Relaxed structures from a DFT study of interstitial H near the interface of amorphous Al2O3 on amorphous In3GaZn2O8

They can include metastable forms and reference structures, such as a clean host or a free molecule. Learned potentials proposed many of the starting structures, and made any amorphous part.

A periodic cell (Al52Ga10HIn30O158Zn20, net moment 1 μB), relaxed in r2SCAN:
271
Lattice="11 0 0 0 11 0 0 0 26.1985" pbc="T T T"
O 7.533 9.508 0.235
O 0.308 10.067 0.194
In 8.184 3.545 0.458
O 5.493 7.171 0.575
In 2.531 3.749 0.696
Zn 3.592 0.346 0.778
Zn 6.984 0.282 0.838
O 9.205 5.202 0.998
Ga 5.7 5.293 1.071
In 3.427 7.467 1.104
O 1.282 7.74 1.139
In 9.382 9.104 1.088
O 5.96 3.189 1.159
O 3.83 5.231 1.427
In 0.078 6.022 1.444
O 9.143 2.231 1.708
Zn 0.014 2.397 1.652
O 3.254 9.675 1.725
O 3.266 2.031 1.912
Zn 1.317 9.724 1.962
O 0.998 3.971 2.269
O 5.846 0.127 2.403
O 9.444 7.492 2.407
O 0.84 0.774 2.569
O 8.841 10.529 2.561
O 6.518 5.658 2.742
Zn 8.453 5.737 2.732
In 5.306 2.118 2.815
O 3.904 7.271 3.157
Zn 4.121 5.214 3.443
Ga 2.32 1.522 3.479
Zn 8.855 2.728 3.549
Ga 10.299 0.068 3.55
O 0.563 6.503 3.611
O 0.235 9.427 3.636
In 4.267 9.449 3.572
O 7.145 1.969 3.943
O 9.431 4.508 4.011
Ga 10.193 7.73 4.13
In 7.251 10.701 4.15
O 4.707 3.545 4.207
O 6.152 8.92 4.171
O 3.57 0.382 4.261
In 0.638 4.426 4.332
Zn 2.297 7.126 4.318
O 10.041 1.516 4.606
In 6.424 6.897 4.593
O 2.639 5.291 4.828
O 1.766 2.574 4.884
O 8.547 7.133 5.016
O 2.949 8.723 5.229
Zn 1.178 9.487 5.385
O 8.874 10.166 5.541
In 6.314 2.883 5.639
O 6.852 4.999 5.683
O 10.86 8.086 5.907
O 6.35 0.476 5.99
Zn 4.313 0.489 6.051
In 8.957 4.995 6.073
In 3.15 3.894 6.194
O 0.101 4.832 6.322
O 5.154 6.936 6.278
In 9.156 1.043 6.477
Zn 1.189 1.58 6.524
O 4.513 2.365 6.606
O 8.14 2.954 6.75
In 8.891 8.42 6.856
O 1.212 10.65 6.871
Zn 0.391 6.558 7.088
In 3.881 8.255 7.143
Zn 5.868 5.486 7.325
O 10.627 1.938 7.537
O 4.298 10.304 7.631
O 2.122 2.844 7.73
O 9.367 6.436 7.665
O 1.788 7.752 7.889
O 7.171 8.746 7.997
In 6.43 10.758 8.015
O 4.178 4.71 8.072
Ga 0.937 9.465 8.224
O 8.357 0.553 8.392
In 3.998 2.542 8.693
O 10.179 9.156 8.803
O 5.947 1.705 8.915
In 7.789 2.771 8.855
O 6.838 4.818 8.92
In 0.38 3.027 9.083
Zn 8.643 5.601 9.257
O 4.372 8.028 9.262
O 9.456 3.858 9.72
Zn 2.296 7.494 9.832
In 6.567 8.152 9.919
O 1.808 9.659 9.854
In 3.94 10.121 9.869
O 3.229 1.1 10.013
In 4.834 5.201 10.045
In 9.261 0.061 10.185
Ga 10.173 8.04 10.343
O 6.064 10.199 10.251
O 10.82 1.379 10.43
O 1.817 3.716 10.404
O 8.518 7.189 10.435
O 0.55 6.899 10.646
Zn 1.453 0.434 10.658
O 4.638 3.248 10.718
Zn 5.971 1.681 10.92
O 7.959 1.684 10.895
O 3.217 6.29 11.075
O 6.033 6.468 11.178
Ga 3.001 2.7 11.536
O 9.878 9.494 11.541
In 9.289 2.948 11.838
In 1.446 5.287 11.847
O 3.75 9.505 11.997
Zn 7.886 6.367 12.153
O 2.11 1.239 12.327
In 4.504 7.459 12.301
O 10.826 4.069 12.493
Zn 5.579 10.326 12.637
O 5.299 1.203 12.662
O 7.999 4.522 12.673
O 6.283 8.546 12.682
O 2.886 4.023 12.833
O 10.037 1.413 13.317
Ga 9.957 8.91 13.299
O 8.733 7.507 13.55
Ga 0.856 1.41 13.608
In 2.489 9.478 13.634
O 0.663 8.354 13.745
O 3.422 7.546 14.018
O 1.017 5.623 14.115
Ga 5.888 1.959 14.194
O 5.626 3.821 14.241
Al 0.031 4.202 14.215
Al 7.408 4.152 14.271
Zn 3.798 4.423 14.365
O 7.688 2.387 14.494
In 7.181 8.563 14.556
O 6.362 10.49 14.64
O 1.314 10.919 14.59
O 0.999 2.841 14.746
O 9.411 9.892 14.809
Al 0.806 7.086 14.973
In 9.174 1.066 15.205
O 9.609 4.412 15.271
O 7.315 5.59 15.414
O 3.105 9.394 15.741
Al 3.659 7.643 15.844
O 5.256 1.554 15.945
O 4.058 5.769 15.878
O 10.254 7.25 15.874
O 5.662 7.662 15.938
Al 9.011 5.977 15.961
Al 6.161 0.056 16.272
O 3.044 3.527 16.274
O 1.956 6.922 16.276
Al 9.79 8.95 16.302
Al 1.84 10.515 16.267
Al 5.761 5.851 16.386
Al 1.292 2.618 16.504
O 8.106 8.427 16.62
O 10.462 2.02 16.7
Al 2.406 5.202 16.678
O 7.855 0.35 16.771
O 2.141 1.127 16.867
Al 4.562 2.867 16.943
O 0.299 9.724 16.943
O 0.716 4.315 17.028
Al 9.842 3.636 17.201
O 5.739 4.188 17.214
O 5.509 9.854 17.382
Al 6.547 8.29 17.454
O 8.949 5.223 17.582
O 8.082 2.9 17.661
O 3.898 7.75 17.879
Al 7.325 4.479 17.967
O 6.646 6.384 18.008
O 2.591 10.261 18.247
Al 7.937 1.263 18.267
Al 4.09 9.414 18.326
O 2.581 5.306 18.442
O 4.221 2.076 18.462
Al 2.578 1.146 18.697
Al 0.829 9.631 18.679
O 1.463 2.571 18.776
Al 2.707 6.973 18.93
Al 1.12 4.373 19.028
O 6.482 0.701 19.139
O 10.238 3.511 19.082
O 1.326 8.017 19.175
O 6.817 8.621 19.212
O 9.304 0.927 19.34
O 10.117 9.098 19.268
O 0.073 5.787 19.424
O 0.742 0.215 19.547
Al 10.886 1.869 19.46
Al 7.176 6.954 19.685
O 7.625 4.457 19.792
Al 9.501 5.018 19.854
Al 10.637 7.454 19.885
Al 5.07 1.611 19.968
O 8.865 6.74 19.986
H 7.429 3.557 20.12
O 4.522 9.407 20.128
Al 9.452 10.394 20.24
Al 6.353 10.081 20.254
O 3.337 0.932 20.396
O 3.426 6.79 20.545
O 5.933 6.36 20.824
O 1.791 4.33 20.887
O 5.921 2.934 20.983
O 7.936 10.257 21.047
O 0.392 1.939 21.231
Al 4.792 7.792 21.301
Al 0.897 0.229 21.447
O 5.55 0.437 21.354
Al 5.903 4.704 21.536
O 2.031 9.865 21.524
Al 3.749 10.52 21.461
O 9.803 4.654 21.58
Al 2.843 5.541 21.633
O 0.07 7.474 21.606
O 10.361 10.437 21.728
O 6.159 8.778 21.93
Al 1.292 3.129 22.082
O 4.231 4.597 22.259
Al 6.483 1.69 22.363
Al 1.631 8.211 22.38
Al 0.033 5.802 22.495
O 3.574 8.315 22.564
Al 7.502 9.622 22.641
O 8.13 2.353 22.703
O 1.804 6.357 22.784
O 7.112 4.904 22.864
O 2.674 2.431 23.017
Al 8.793 4.204 22.984
O 0.571 4.095 23.331
O 3.94 10.948 23.266
O 0.955 0.437 23.41
Al 10.394 10.051 23.432
O 6.921 0.11 23.521
O 8.916 8.95 23.469
Al 4.032 3.405 23.572
O 5.517 2.45 23.679
O 9.683 5.924 23.692
O 0.682 8.84 23.846
Al 2.587 0.856 23.867
O 4.957 6.466 23.981
Al 4.079 7.921 24.2
Al 8.586 1.647 24.293
Al 6.49 5.807 24.288
Al 9.168 7.422 24.406
Al 5.348 10.812 24.357
O 9.79 0.375 24.57
O 9.313 3.412 24.607
O 5.315 9.11 24.811
O 7.485 7.159 24.863
Al 0.052 3.851 24.987
O 3.941 3.396 25.333
O 2.746 8.034 25.322
Al 0.491 0.608 25.386
O 2.309 0.598 25.543
O 7.422 1.825 25.631
Al 5.635 2.597 25.605
O 6.518 4.632 25.594
Al 0.955 8.411 25.614
O 5.14 0.789 25.816
O 10.204 7.775 25.77
Al 6.483 8.259 25.85
O 0.419 2.331 25.869
O 0.988 4.968 25.97

A periodic cell (Al52Ga10HIn30O158Zn20, charge -1), relaxed in r2SCAN:
271
Lattice="11 0 0 0 11 0 0 0 26.1985" pbc="T T T"
O 7.594 9.529 0.243
O 0.321 10.057 0.188
In 8.172 3.567 0.405
O 5.509 7.193 0.564
In 2.54 3.737 0.672
Zn 3.612 0.338 0.785
O 9.245 5.17 0.994
Ga 5.701 5.302 1.039
Zn 7.379 0.363 1.065
O 5.954 3.216 1.135
In 3.446 7.474 1.115
O 1.299 7.738 1.149
In 9.429 9.064 1.081
O 3.828 5.24 1.406
In 0.107 6.005 1.446
O 9.067 2.193 1.675
Zn 10.964 2.387 1.665
O 3.258 9.679 1.737
O 3.266 2.038 1.906
Zn 1.321 9.742 1.967
O 0.983 3.949 2.261
O 5.924 0.152 2.378
O 9.44 7.47 2.401
O 8.837 10.556 2.504
O 0.822 0.77 2.577
O 6.519 5.659 2.716
Zn 8.449 5.724 2.704
In 5.316 2.118 2.786
O 3.921 7.262 3.166
Zn 4.122 5.201 3.423
Ga 2.316 1.527 3.468
Zn 8.841 2.744 3.528
Ga 10.27 0.06 3.578
O 0.561 6.493 3.608
O 0.201 9.417 3.614
In 4.255 9.445 3.587
O 7.144 1.985 3.949
O 9.423 4.515 3.999
Ga 10.185 7.71 4.124
O 3.587 0.395 4.243
O 4.706 3.537 4.186
O 6.145 8.927 4.173
In 7.219 10.716 4.169
In 0.628 4.411 4.329
Zn 2.299 7.114 4.314
O 10.032 1.546 4.588
In 6.405 6.894 4.57
O 2.631 5.278 4.804
O 1.766 2.569 4.882
O 8.533 7.141 5.007
O 2.926 8.726 5.212
Zn 1.154 9.484 5.365
O 8.896 10.195 5.481
In 6.301 2.905 5.63
O 6.836 5.013 5.675
O 10.847 8.084 5.898
Zn 4.303 0.51 6.046
O 6.347 0.495 6.002
In 8.942 5.01 6.066
In 3.142 3.906 6.194
O 0.086 4.831 6.321
O 5.133 6.946 6.259
In 9.134 1.07 6.462
Zn 1.192 1.569 6.515
O 4.51 2.38 6.611
O 8.133 2.979 6.751
In 8.878 8.434 6.83
O 1.215 10.641 6.852
Zn 0.373 6.557 7.095
In 3.856 8.263 7.128
Zn 5.854 5.51 7.319
O 10.631 1.894 7.542
O 4.283 10.321 7.629
O 2.11 2.849 7.72
O 9.35 6.452 7.659
O 1.762 7.758 7.888
O 7.155 8.777 7.957
In 6.41 10.787 8.029
O 4.166 4.721 8.069
Ga 0.905 9.47 8.211
O 8.335 0.584 8.385
In 3.982 2.562 8.697
O 10.15 9.177 8.815
In 7.77 2.79 8.852
O 6.823 4.85 8.925
O 5.923 1.718 8.952
In 0.364 3.043 9.054
O 4.346 8.024 9.237
Zn 8.641 5.621 9.26
O 9.452 3.876 9.704
Zn 2.296 7.51 9.827
O 1.775 9.688 9.838
In 3.897 10.139 9.839
In 6.553 8.119 9.851
O 3.19 1.132 10.026
In 4.829 5.237 10.037
In 9.233 0.067 10.186
O 6.032 10.151 10.269
O 1.797 3.725 10.385
Ga 10.167 8.065 10.363
O 10.774 1.421 10.455
O 8.518 7.2 10.454
Zn 1.4 0.442 10.659
O 4.607 3.29 10.732
O 0.555 6.93 10.658
O 7.943 1.713 10.908
Zn 5.972 1.833 10.969
O 3.219 6.303 11.081
O 6.03 6.498 11.204
Ga 2.959 2.688 11.516
O 9.892 9.508 11.582
In 9.324 2.959 11.81
In 1.45 5.308 11.818
O 3.707 9.491 11.962
Zn 7.876 6.398 12.182
O 2.074 1.223 12.332
In 4.502 7.478 12.315
Zn 5.608 10.326 12.38
O 10.825 4.118 12.492
O 5.305 1.166 12.646
O 7.965 4.51 12.625
O 2.811 3.989 12.833
O 6.255 8.589 12.757
Ga 9.948 8.918 13.338
O 10.032 1.46 13.364
Ga 0.851 1.403 13.637
O 8.708 7.527 13.612
In 2.484 9.483 13.638
O 0.64 8.365 13.836
O 3.417 7.568 14.025
O 1.083 5.642 14.139
Ga 5.903 1.788 14.242
O 5.527 3.682 14.164
Al 7.24 4.115 14.151
Al 0.114 4.214 14.194
Zn 3.752 4.355 14.358
O 7.658 2.427 14.574
In 7.164 8.674 14.592
O 1.324 10.926 14.621
O 6.47 10.664 14.696
O 1.029 2.834 14.784
O 9.412 9.92 14.86
Al 0.787 7.072 15.035
In 9.155 1.104 15.239
O 9.767 4.464 15.3
O 7.265 5.57 15.258
O 3.119 9.408 15.749
O 4.063 5.764 15.843
Al 3.676 7.662 15.84
Al 8.933 5.929 15.856
O 10.205 7.208 15.936
O 5.669 7.67 15.917
O 5.206 1.529 16.01
O 3.055 3.515 16.331
Al 5.78 5.848 16.315
O 1.972 6.933 16.314
Al 9.787 8.935 16.334
Al 1.844 10.499 16.292
Al 6.168 0.083 16.358
Al 1.338 2.632 16.537
O 10.387 2.118 16.742
Al 2.471 5.227 16.699
O 8.079 8.52 16.662
O 7.824 0.538 16.866
O 2.075 1.109 16.939
Al 4.565 2.844 17.009
O 0.309 9.698 16.967
O 5.747 4.185 17.141
O 0.798 4.358 17.069
Al 10.061 3.821 17.151
O 5.522 9.816 17.379
O 8.747 5.012 17.454
Al 6.535 8.25 17.502
O 6.614 6.39 17.947
O 3.938 7.752 17.895
Al 7.161 4.539 18.158
O 2.616 10.235 18.273
Al 4.128 9.412 18.373
Al 7.824 1.085 18.5
O 4.197 2.037 18.527
O 2.669 5.315 18.471
O 7.378 2.777 18.603
Al 0.859 9.621 18.705
Al 2.511 1.114 18.773
O 1.428 2.615 18.814
O 10.056 3.482 19.035
Al 2.765 6.987 18.962
Al 1.245 4.403 19.113
O 6.369 0.432 19.234
O 1.342 7.978 19.15
O 6.809 8.524 19.271
O 10.182 9.097 19.311
O 9.297 0.849 19.405
O 0.072 5.71 19.41
O 0.789 0.263 19.518
Al 10.825 1.897 19.463
H 7.156 2.871 19.561
Al 7.213 6.815 19.725
O 7.458 4.855 19.915
Al 9.448 5.01 19.909
O 8.957 6.798 19.934
Al 10.69 7.416 19.878
Al 5.029 1.503 20.036
O 4.51 9.359 20.182
Al 9.459 10.323 20.306
Al 6.337 9.941 20.371
O 3.3 0.879 20.47
O 3.404 6.813 20.601
O 5.965 2.838 20.949
O 1.843 4.334 20.925
O 5.899 6.432 20.893
O 7.948 10.204 21.107
O 0.391 1.958 21.227
Al 0.933 0.247 21.446
Al 6.099 4.681 21.366
Al 4.8 7.78 21.36
O 5.525 0.386 21.456
O 2.001 9.825 21.506
Al 3.733 10.444 21.549
O 9.825 4.636 21.599
O 0.133 7.416 21.602
Al 2.93 5.523 21.688
O 10.398 10.449 21.748
O 6.153 8.805 22.002
Al 1.319 3.114 22.102
O 4.348 4.564 22.194
Al 6.498 1.676 22.355
Al 1.657 8.184 22.389
Al 0.08 5.773 22.527
O 3.584 8.377 22.593
O 8.152 2.321 22.698
Al 7.525 9.609 22.716
O 7.156 4.896 22.843
O 1.862 6.331 22.831
O 2.719 2.448 23.019
Al 8.801 4.152 22.982
O 0.583 4.071 23.345
O 3.924 10.928 23.333
O 0.995 0.458 23.404
Al 10.44 10.048 23.445
Al 4.11 3.417 23.533
O 8.968 8.938 23.484
O 6.987 0.118 23.582
O 5.559 2.424 23.686
O 9.73 5.91 23.713
O 0.716 8.83 23.85
Al 2.612 0.896 23.913
O 4.965 6.499 23.933
Al 6.499 5.826 24.235
Al 4.111 7.958 24.223
Al 8.542 1.575 24.289
Al 9.196 7.403 24.415
Al 5.372 10.839 24.392
O 9.813 0.365 24.572
O 9.305 3.393 24.604
O 7.496 7.181 24.838
O 5.357 9.131 24.827
Al 0.035 3.854 24.998
O 3.968 3.427 25.299
O 2.776 8.053 25.34
Al 0.488 0.621 25.406
O 2.287 0.643 25.582
Al 5.622 2.556 25.615
O 6.542 4.683 25.574
Al 0.984 8.404 25.62
O 7.423 1.803 25.656
O 5.071 0.825 25.799
O 10.244 7.743 25.772
O 0.382 2.338 25.892
Al 6.526 8.289 25.87
O 1.003 4.963 25.961

A periodic cell (Al52Ga10HIn30O158Zn20, charge +1), relaxed in HSE06:
271
Lattice="11 0 0 0 11 0 0 0 26.1985" pbc="T T T"
O 0.312 10.052 0.21
O 7.537 9.468 0.251
In 8.232 3.53 0.406
O 5.51 7.175 0.574
In 2.571 3.758 0.666
Zn 6.927 0.226 0.817
Zn 3.586 0.343 0.776
O 9.229 5.179 1.017
Ga 5.73 5.303 1.045
O 5.995 3.209 1.149
In 3.455 7.47 1.099
O 1.307 7.707 1.135
In 9.378 9.085 1.084
O 3.86 5.226 1.417
In 0.093 6.009 1.422
Zn 0.049 2.425 1.626
O 9.179 2.264 1.715
O 3.26 9.674 1.748
O 3.294 2.04 1.92
Zn 1.325 9.703 1.955
O 1.039 3.989 2.273
O 5.851 0.135 2.438
O 9.461 7.487 2.407
O 0.859 0.796 2.568
O 8.852 10.5 2.579
O 6.521 5.685 2.745
Zn 8.461 5.729 2.724
In 5.353 2.134 2.78
O 3.913 7.269 3.151
Zn 4.12 5.178 3.42
Ga 10.323 0.089 3.498
Ga 2.342 1.534 3.476
Zn 8.873 2.711 3.549
O 0.568 6.506 3.618
O 0.244 9.441 3.637
In 4.256 9.445 3.581
O 7.157 1.963 3.956
O 9.436 4.499 4.023
Ga 10.198 7.735 4.118
O 4.725 3.512 4.187
O 6.131 8.935 4.192
In 7.252 10.701 4.157
O 3.515 0.343 4.293
In 0.643 4.441 4.319
Zn 2.315 7.102 4.297
O 10.03 1.471 4.621
In 6.421 6.91 4.58
O 2.662 5.269 4.835
O 1.761 2.579 4.878
O 8.532 7.141 5.002
O 2.94 8.697 5.236
Zn 1.178 9.483 5.387
In 6.311 2.889 5.62
O 8.802 10.167 5.605
O 6.848 4.999 5.678
O 10.823 8.105 5.902
Zn 4.326 0.508 6.044
O 6.345 0.493 6
In 8.949 4.995 6.054
In 3.121 3.871 6.2
O 0.091 4.857 6.296
O 5.181 6.963 6.282
In 9.135 1.043 6.485
Zn 1.155 1.583 6.512
O 4.52 2.389 6.61
O 8.114 2.951 6.755
In 8.857 8.407 6.833
O 1.173 10.652 6.87
Zn 0.362 6.579 7.068
In 3.88 8.261 7.124
Zn 5.851 5.474 7.308
O 10.596 1.98 7.513
O 9.329 6.431 7.646
O 4.315 10.299 7.62
O 2.118 2.824 7.733
O 1.768 7.768 7.871
O 7.175 8.766 8.004
In 6.431 10.769 8.01
O 4.164 4.709 8.07
Ga 0.912 9.47 8.22
O 8.345 0.567 8.413
In 3.995 2.535 8.688
In 7.775 2.778 8.849
O 10.167 9.172 8.825
O 5.945 1.71 8.937
O 6.815 4.82 8.92
In 0.356 3.006 9.083
O 4.358 8.033 9.219
Zn 8.623 5.602 9.253
O 9.433 3.849 9.71
Zn 2.261 7.526 9.816
O 1.812 9.663 9.83
In 3.936 10.114 9.845
In 6.534 8.134 9.873
O 3.245 1.083 9.989
In 4.795 5.214 10.029
In 9.259 0.086 10.19
O 6.043 10.154 10.253
O 10.839 1.347 10.393
O 1.769 3.756 10.376
O 8.485 7.199 10.431
Ga 10.129 8.07 10.361
O 0.511 6.938 10.642
Zn 1.486 0.437 10.659
O 4.586 3.271 10.704
Zn 5.953 1.733 10.936
O 7.964 1.699 10.905
O 3.19 6.316 11.04
O 5.982 6.5 11.138
Ga 2.942 2.772 11.527
O 9.817 9.521 11.557
In 1.404 5.338 11.813
In 9.257 2.976 11.855
O 3.708 9.505 11.99
Zn 7.844 6.429 12.176
O 2.08 1.309 12.309
In 4.46 7.468 12.289
O 10.815 4.067 12.464
O 7.955 4.547 12.644
Zn 5.576 10.3 12.572
O 5.343 1.173 12.656
O 6.231 8.512 12.728
O 2.841 4.093 12.807
Ga 9.922 8.969 13.336
O 10.032 1.464 13.363
Ga 0.856 1.44 13.625
O 8.695 7.574 13.57
In 2.486 9.472 13.666
O 0.626 8.416 13.792
O 0.975 5.708 14.005
O 3.416 7.555 14.015
Ga 5.882 1.884 14.226
O 5.544 3.745 14.172
Al 0.069 4.246 14.168
Al 7.27 4.152 14.19
Zn 3.748 4.383 14.373
O 7.659 2.436 14.539
In 7.122 8.578 14.591
O 6.382 10.534 14.645
O 1.377 10.972 14.602
O 1.028 2.892 14.748
O 9.412 9.952 14.856
Al 0.772 7.099 14.978
In 9.149 1.121 15.243
O 9.74 4.513 15.295
O 7.27 5.595 15.292
O 3.09 9.39 15.743
Al 3.659 7.641 15.844
O 4.062 5.754 15.866
Al 8.929 5.991 15.911
O 10.216 7.244 15.891
O 5.65 7.647 15.922
O 5.216 1.521 15.967
O 1.954 6.891 16.246
Al 6.139 0.033 16.29
O 3.052 3.513 16.307
Al 9.777 8.951 16.315
Al 1.839 10.515 16.297
Al 5.771 5.83 16.354
Al 1.313 2.646 16.5
O 8.081 8.432 16.622
O 10.388 2.157 16.686
Al 2.467 5.22 16.712
O 7.803 0.43 16.806
O 2.046 1.133 16.944
Al 4.552 2.825 16.993
O 0.297 9.713 16.953
Al 10.057 3.858 17.113
O 0.8 4.355 17.063
O 5.746 4.149 17.166
O 5.515 9.8 17.365
O 8.79 5.087 17.487
Al 6.53 8.234 17.497
O 3.906 7.753 17.875
O 6.597 6.371 17.955
Al 7.18 4.504 18.153
O 2.602 10.241 18.244
O 7.744 2.789 18.276
Al 7.805 1.052 18.43
Al 4.113 9.412 18.353
O 4.182 2.037 18.509
O 2.677 5.322 18.471
Al 0.85 9.61 18.69
Al 2.5 1.123 18.773
O 1.395 2.626 18.846
H 8.62 2.982 18.764
O 9.967 3.436 19.05
Al 2.771 6.989 18.977
O 1.336 7.962 19.134
O 6.355 0.475 19.198
Al 1.299 4.408 19.153
O 9.294 0.823 19.347
O 6.805 8.514 19.255
O 10.184 9.078 19.297
O 0.07 5.663 19.425
O 0.786 0.249 19.522
Al 10.826 1.873 19.482
Al 7.211 6.797 19.718
O 7.467 4.81 19.899
Al 9.436 5.019 19.932
O 8.956 6.789 19.944
Al 10.693 7.398 19.875
Al 5.034 1.53 20.025
O 4.505 9.359 20.157
Al 6.33 9.952 20.342
Al 9.461 10.314 20.279
O 3.306 0.881 20.45
O 3.416 6.799 20.602
O 1.88 4.33 20.938
O 5.912 6.412 20.895
O 5.893 2.841 20.985
O 7.945 10.203 21.07
O 0.391 1.944 21.237
Al 4.812 7.776 21.342
Al 0.924 0.229 21.448
O 5.533 0.377 21.433
Al 6.109 4.651 21.352
O 2.012 9.828 21.518
Al 3.744 10.455 21.52
O 9.828 4.628 21.611
O 0.146 7.403 21.593
Al 2.947 5.528 21.72
O 10.388 10.435 21.735
O 6.15 8.81 21.975
Al 1.332 3.105 22.096
O 4.352 4.578 22.25
Al 6.488 1.692 22.327
Al 1.659 8.176 22.389
Al 0.086 5.768 22.53
O 3.588 8.352 22.582
O 8.143 2.316 22.702
Al 7.527 9.607 22.678
O 7.158 4.871 22.842
O 1.862 6.334 22.841
O 2.716 2.428 23.022
Al 8.803 4.132 22.985
O 0.604 4.068 23.334
O 3.929 10.928 23.314
O 0.978 0.438 23.408
Al 10.423 10.027 23.431
Al 4.112 3.383 23.534
O 8.952 8.922 23.468
O 7.003 0.106 23.573
O 5.548 2.369 23.706
O 9.754 5.905 23.726
Al 2.599 0.869 23.888
O 0.701 8.817 23.851
O 4.976 6.508 23.997
Al 6.497 5.789 24.23
Al 4.099 7.959 24.214
Al 8.53 1.541 24.271
Al 5.377 10.844 24.348
Al 9.2 7.395 24.409
O 9.806 0.339 24.568
O 9.323 3.376 24.605
O 7.505 7.138 24.831
O 5.348 9.137 24.812
Al 0.057 3.826 24.974
O 3.979 3.385 25.311
O 2.774 8.064 25.346
Al 0.491 0.594 25.382
O 2.303 0.598 25.557
Al 5.662 2.589 25.607
O 6.542 4.641 25.576
Al 0.97 8.405 25.619
O 7.436 1.805 25.653
O 5.162 0.774 25.847
O 10.217 7.77 25.786
Al 6.5 8.231 25.813
O 0.422 2.313 25.862
O 1.001 4.925 25.975
